Relaxed crystal structures

SiSeS (C2/m), relaxed in r2SCAN+rVV10:
{"group": "I2/m", "cell": {"a": 9.742, "b": 5.684, "c": 5.689, "beta": 89.86}, "sites": [["Si", "4g", 0, 0.2439, 0], ["S", "4i", 0.1137, 0, 0.2091], ["Se", "4i", 0.3734, 0, 0.719]]}
